Relaxed structures: CdS0.5625Te0.4375/Zn0.375Cd0.625Se0.6875Te0.3125 on ZnTe(110)

Each layer is strained to the substrate's lattice, and an alloy is one quasirandom cell.

Bulk CdS0.5625Te0.4375, strained in its (110) plane (16 Cd, 9 S and 7 Te atoms), relaxed in r2SCAN+rVV10:
32
Lattice="8.6083 0 0 0 12.174 0 0 0 8.7874" pbc="T T T"
Cd 4.154 0.17 1.107
S 2.177 4.501 1.171
S 6.434 4.509 1.196
Cd 0.006 5.867 1.241
S 2.204 10.69 1.217
Te 6.422 10.687 1.189
Cd 0.164 0.006 1.266
Cd 4.302 5.911 1.259
Cd 6.443 2.875 3.147
Cd 2.161 8.999 3.144
S 0.059 1.628 3.222
S 4.246 1.589 3.245
S 0.059 7.497 3.229
S 4.248 7.515 3.229
Cd 2.171 3.068 3.287
Cd 6.454 8.81 3.278
Cd 0.004 0.207 5.314
Cd 0.166 6.049 5.332
Cd 4.146 6.094 5.319
S 2.179 4.489 5.416
Te 6.438 4.496 5.43
Te 2.186 10.668 5.419
Te 6.409 10.694 5.374
Cd 4.283 0.35 5.501
Te 0.045 1.594 7.744
S 4.232 1.618 7.749
Cd 2.272 3.283 7.691
Te 0.068 7.481 7.736
Te 4.245 7.495 7.736
Cd 6.469 9.156 7.669
Cd 6.306 3.102 7.868
Cd 2.148 9.34 7.874

Bulk Zn0.375Cd0.625Se0.6875Te0.3125, strained in its (110) plane (10 Cd, 11 Se, 5 Te and 6 Zn atoms), relaxed in r2SCAN+rVV10:
32
Lattice="8.6083 0 0 0 12.174 0 0 0 8.5523" pbc="T T T"
Zn 8.561 0.056 0.984
Se 2.128 4.665 1.042
Se 6.461 4.846 1.049
Se 6.631 10.693 1.048
Zn 0.023 6.062 1.059
Zn 4.274 6.064 1.057
Te 2.043 10.656 1.055
Cd 4.417 12.115 1.074
Te 0.05 1.568 3.115
Zn 2.095 3.212 3.054
Se 4.331 7.502 3.075
Te 4.223 1.692 3.22
Cd 6.485 3.302 3.183
Se 8.582 7.373 3.193
Cd 2.103 8.932 3.237
Cd 6.517 9.054 3.152
Zn 8.542 6.123 5.341
Cd 4.27 12.043 5.348
Te 2.012 4.533 5.36
Se 6.564 4.731 5.384
Cd 4.323 6.113 5.352
Se 2.119 10.51 5.352
Se 6.48 10.564 5.352
Cd 0.026 12.156 5.44
Cd 2.112 8.916 7.448
Te 4.239 1.685 7.475
Cd 6.586 3.194 7.534
Se 8.583 7.378 7.489
Cd 6.504 9.034 7.529
Se 0.083 1.57 7.599
Zn 2.034 3.11 7.622
Se 4.33 7.505 7.614

A superlattice of the two layers (52 Cd, 18 S, 22 Se, 24 Te and 12 Zn atoms), relaxed in r2SCAN:
128
Lattice="8.6083 0 0 0 12.174 0 0 0 34.6793" pbc="T T T"
S 2.117 4.479 1.036
S 6.467 4.572 1.142
Cd 4.276 5.893 1.08
Cd 0.009 5.964 1.077
Te 6.488 10.59 1.134
Cd 0.166 0.023 1.188
S 2.129 10.574 1.18
Cd 4.153 12.103 1.382
Cd 6.436 2.893 3.063
S 4.234 7.445 3.129
Cd 2.15 8.943 3.144
S 0.049 1.621 3.157
Cd 2.16 3.075 3.201
S 0.061 7.443 3.174
Cd 6.449 8.74 3.24
S 4.246 1.59 3.311
Cd 8.595 0.176 5.24
Cd 0.16 5.999 5.278
Cd 4.147 6.07 5.256
Te 6.396 10.652 5.327
S 2.182 4.459 5.362
Te 6.43 4.468 5.378
Te 2.188 10.661 5.368
Cd 4.291 0.335 5.543
Cd 6.471 9.138 7.643
Te 0.042 1.551 7.688
Cd 2.252 3.262 7.652
Te 0.059 7.446 7.681
Te 4.248 7.466 7.683
S 4.234 1.619 7.75
Cd 6.323 3.086 7.815
Cd 2.139 9.296 7.797
Cd 4.153 0.124 9.849
S 2.167 4.485 9.924
S 6.435 4.5 9.921
S 2.194 10.659 9.915
Cd 0.002 5.862 9.997
Cd 4.296 5.896 10.01
Te 6.42 10.644 9.975
Cd 0.156 12.153 10.013
Cd 6.45 2.844 11.848
Cd 2.16 8.967 11.835
S 0.058 1.59 11.981
S 4.242 1.581 11.951
Cd 2.159 3.06 12.05
S 0.057 7.477 11.997
S 4.24 7.478 12.004
Cd 6.445 8.783 12.087
Cd 8.577 0.181 14.09
Te 6.442 4.481 14.108
Cd 0.151 6.028 14.105
Cd 4.153 6.068 14.119
Te 2.179 10.668 14.069
Cd 4.308 0.317 14.17
S 2.168 4.476 14.191
Te 6.405 10.624 14.228
S 4.279 1.697 16.335
Cd 2.125 9.163 16.395
Te 8.601 1.569 16.532
Cd 2.238 3.259 16.48
Cd 6.333 3.201 16.596
Te 0.014 7.382 16.567
Te 4.293 7.441 16.568
Cd 6.491 9.171 16.604
Cd 4.376 0.173 18.364
Zn 8.527 0.008 18.634
Se 6.431 4.804 18.704
Te 2.091 10.747 18.65
Se 6.522 10.787 18.686
Se 2.169 4.685 18.774
Zn 0.028 6.002 18.814
Zn 4.274 6.058 18.809
Te 0.052 1.559 20.742
Te 4.241 1.672 20.719
Zn 2.11 3.169 20.721
Se 8.575 7.43 20.844
Se 4.346 7.544 20.754
Cd 2.121 8.974 20.806
Cd 6.501 9.117 20.766
Cd 6.489 3.288 20.859
Cd 4.27 12.06 22.881
Te 2.018 4.543 22.986
Se 6.587 4.756 23.024
Cd 4.331 6.114 23.001
Zn 8.567 6.164 22.979
Se 2.129 10.515 22.961
Se 6.487 10.596 22.975
Cd 0.045 12.163 23.066
Te 4.237 1.689 25.042
Se 8.603 7.407 25.122
Cd 2.13 8.96 25.089
Cd 6.509 9.045 25.128
Se 0.091 1.593 25.21
Zn 2.042 3.129 25.243
Cd 6.582 3.203 25.17
Se 4.335 7.524 25.243
Zn 8.573 0.081 27.139
Se 2.138 4.675 27.215
Se 6.463 4.857 27.237
Zn 0.03 6.07 27.232
Zn 4.275 6.077 27.228
Se 6.637 10.73 27.177
Cd 4.429 12.166 27.238
Te 2.059 10.687 27.26
Zn 2.103 3.215 29.223
Se 4.337 7.538 29.222
Te 0.046 1.603 29.262
Se 8.595 7.405 29.341
Cd 6.524 9.082 29.262
Te 4.239 1.715 29.417
Cd 6.49 3.349 29.402
Cd 2.116 8.973 29.464
Se 6.482 10.634 31.422
Te 2.028 4.541 31.518
Cd 4.317 6.136 31.476
Zn 8.581 6.163 31.481
Cd 0.04 0.025 31.582
Se 6.577 4.77 31.613
Se 2.13 10.56 31.584
Cd 4.273 12.105 31.582
Cd 6.475 9.024 33.51
Se 0.023 7.49 33.559
Se 0.119 1.609 33.726
Cd 6.562 3.147 33.709
Se 4.281 7.565 33.697
Te 4.207 1.623 33.81
Zn 2.052 3.131 33.779
Cd 2.13 9.101 33.774
